Relaxed structures: P63/mmc Ru(0001) on Pnma Co2Si(001)

8 cells of Ru(0001) on 3 of Co2Si(001), with [1-100] along [100]; the film is strained by +2.6% and +1.7% in the plane and −0.9% along its normal. The learned potential PET-MAD placed the film on the substrate, for up to three pairs of terminations. DFT then relaxed up to 6 Å on each side of the interface, with the rest of the substrate held and the rest of the film rigid, and the same atoms of each slab alone.

The interface (Co48Ru48Si24), relaxed in r2SCAN+rVV10:
120
Lattice="0 4.7977 0 -10.9778 0 0 0 0 38.4" pbc="T T F"
Co -10.064 1.403 6.737
Co -6.404 1.403 6.737
Co -2.745 1.403 6.737
Si -10.066 3.732 6.889
Si -6.407 3.732 6.889
Si -2.747 3.732 6.889
Co -8.235 0.183 7.653
Co -4.576 0.183 7.653
Co -0.917 0.183 7.653
Co -8.236 2.614 8.007
Co -4.577 2.614 8.007
Co -0.918 2.614 8.007
Si -10.064 1.503 8.921
Si -6.405 1.503 8.921
Si -2.746 1.503 8.921
Co -10.064 3.973 9.184
Co -6.405 3.973 9.184
Co -2.745 3.973 9.184
Co -8.235 0.811 10.024
Co -4.576 0.811 10.024
Co -0.917 0.811 10.024
Si -8.233 3.324 10.306
Si -4.574 3.324 10.306
Si -0.915 3.324 10.306
Co -10.063 2.221 11.123
Co -6.404 2.221 11.123
Co -2.744 2.221 11.123
Co -10.063 4.617 11.555
Co -6.404 4.617 11.555
Co -2.745 4.617 11.555
Si -8.233 0.953 12.322
Si -4.574 0.953 12.322
Si -0.915 0.953 12.322
Co -8.233 3.225 12.607
Co -4.574 3.225 12.607
Co -0.915 3.225 12.607
Co -10.063 1.573 13.513
Co -6.404 1.573 13.513
Co -2.744 1.573 13.513
Si -10.063 3.844 13.798
Si -6.404 3.844 13.798
Si -2.744 3.844 13.798
Co -8.233 0.202 14.581
Co -4.574 0.202 14.58
Co -0.915 0.203 14.588
Co -8.239 2.593 15.007
Co -4.569 2.592 15.005
Co -0.914 2.592 15.002
Si -10.069 1.483 15.842
Si -6.405 1.472 15.83
Si -2.738 1.483 15.842
Co -10.058 4.006 16.101
Co -6.404 3.993 16.081
Co -2.749 4.006 16.098
Co -8.242 0.83 16.996
Co -4.568 0.828 16.992
Co -0.913 0.838 17.026
Si -8.236 3.303 17.198
Si -4.571 3.3 17.195
Si -0.915 3.312 17.155
Co -6.403 2.183 18.108
Co -10.056 2.217 18.18
Co -2.753 2.211 18.175
Co -6.403 4.603 18.448
Co -2.757 4.628 18.537
Co -10.05 4.633 18.552
Si -8.204 1.013 19.29
Si -4.599 1.009 19.287
Si -0.917 1.077 19.318
Co -0.921 3.351 19.346
Co -8.193 3.366 19.422
Co -4.61 3.371 19.418
Ru -6.379 4.545 21.133
Ru -10.432 2.211 21.163
Ru -2.313 2.201 21.188
Ru -9.168 4.593 21.295
Ru -3.582 4.588 21.285
Ru -7.729 2.098 21.381
Ru -5.017 2.098 21.383
Ru -0.882 4.54 21.359
Ru -0.884 1.413 23.321
Ru -10.478 3.75 23.342
Ru -7.734 3.784 23.349
Ru -5.013 3.784 23.349
Ru -2.271 3.752 23.341
Ru -6.373 1.31 23.372
Ru -9.132 1.365 23.363
Ru -3.618 1.359 23.363
Ru -10.497 2.152 25.441
Ru -2.252 2.152 25.44
Ru -9.121 4.559 25.442
Ru -3.627 4.557 25.442
Ru -0.885 4.575 25.43
Ru -7.749 2.16 25.451
Ru -4.999 2.162 25.451
Ru -6.374 4.547 25.451
Ru -9.119 1.365 27.558
Ru -6.374 1.365 27.558
Ru -3.63 1.365 27.558
Ru -0.885 1.365 27.558
Ru -10.491 3.764 27.558
Ru -7.747 3.764 27.558
Ru -5.002 3.764 27.558
Ru -2.258 3.764 27.558
Ru -10.49 2.167 29.688
Ru -7.746 2.167 29.688
Ru -5.001 2.167 29.688
Ru -2.257 2.167 29.688
Ru -9.118 4.565 29.688
Ru -6.373 4.565 29.688
Ru -3.629 4.565 29.688
Ru -0.885 4.565 29.688
Ru -9.118 1.362 31.716
Ru -6.373 1.362 31.716
Ru -3.629 1.362 31.716
Ru -0.884 1.362 31.716
Ru -10.49 3.761 31.716
Ru -7.745 3.761 31.716
Ru -5.001 3.761 31.716
Ru -2.257 3.761 31.716

The strained slab of P63/mmc Ru(0001) alone (Ru48), relaxed in r2SCAN+rVV10:
48
Lattice="0 4.7977 0 -10.9778 0 0 0 0 24" pbc="T T F"
Ru -10.489 2.205 6.823
Ru -7.744 2.205 6.823
Ru -5 2.205 6.823
Ru -2.255 2.205 6.823
Ru -9.116 4.604 6.823
Ru -6.372 4.604 6.823
Ru -3.627 4.604 6.823
Ru -0.883 4.604 6.823
Ru -9.117 1.398 8.828
Ru -6.372 1.398 8.828
Ru -3.628 1.398 8.828
Ru -0.883 1.398 8.828
Ru -10.489 3.797 8.828
Ru -7.744 3.797 8.828
Ru -5 3.797 8.828
Ru -2.255 3.797 8.828
Ru -10.489 2.196 10.935
Ru -7.744 2.196 10.935
Ru -5 2.196 10.935
Ru -2.255 2.196 10.935
Ru -9.117 4.595 10.935
Ru -6.372 4.595 10.935
Ru -3.628 4.595 10.935
Ru -0.883 4.595 10.935
Ru -9.117 1.396 13.045
Ru -6.372 1.396 13.045
Ru -3.628 1.396 13.045
Ru -0.883 1.396 13.045
Ru -10.489 3.795 13.045
Ru -7.744 3.795 13.045
Ru -5 3.795 13.045
Ru -2.255 3.795 13.045
Ru -10.488 2.197 15.176
Ru -7.744 2.197 15.176
Ru -4.999 2.197 15.176
Ru -2.255 2.197 15.176
Ru -9.116 4.596 15.176
Ru -6.371 4.596 15.176
Ru -3.627 4.596 15.176
Ru -0.882 4.596 15.176
Ru -9.116 1.393 17.204
Ru -6.371 1.393 17.204
Ru -3.627 1.393 17.204
Ru -0.882 1.393 17.204
Ru -10.488 3.792 17.204
Ru -7.743 3.792 17.204
Ru -4.999 3.792 17.204
Ru -2.254 3.792 17.204
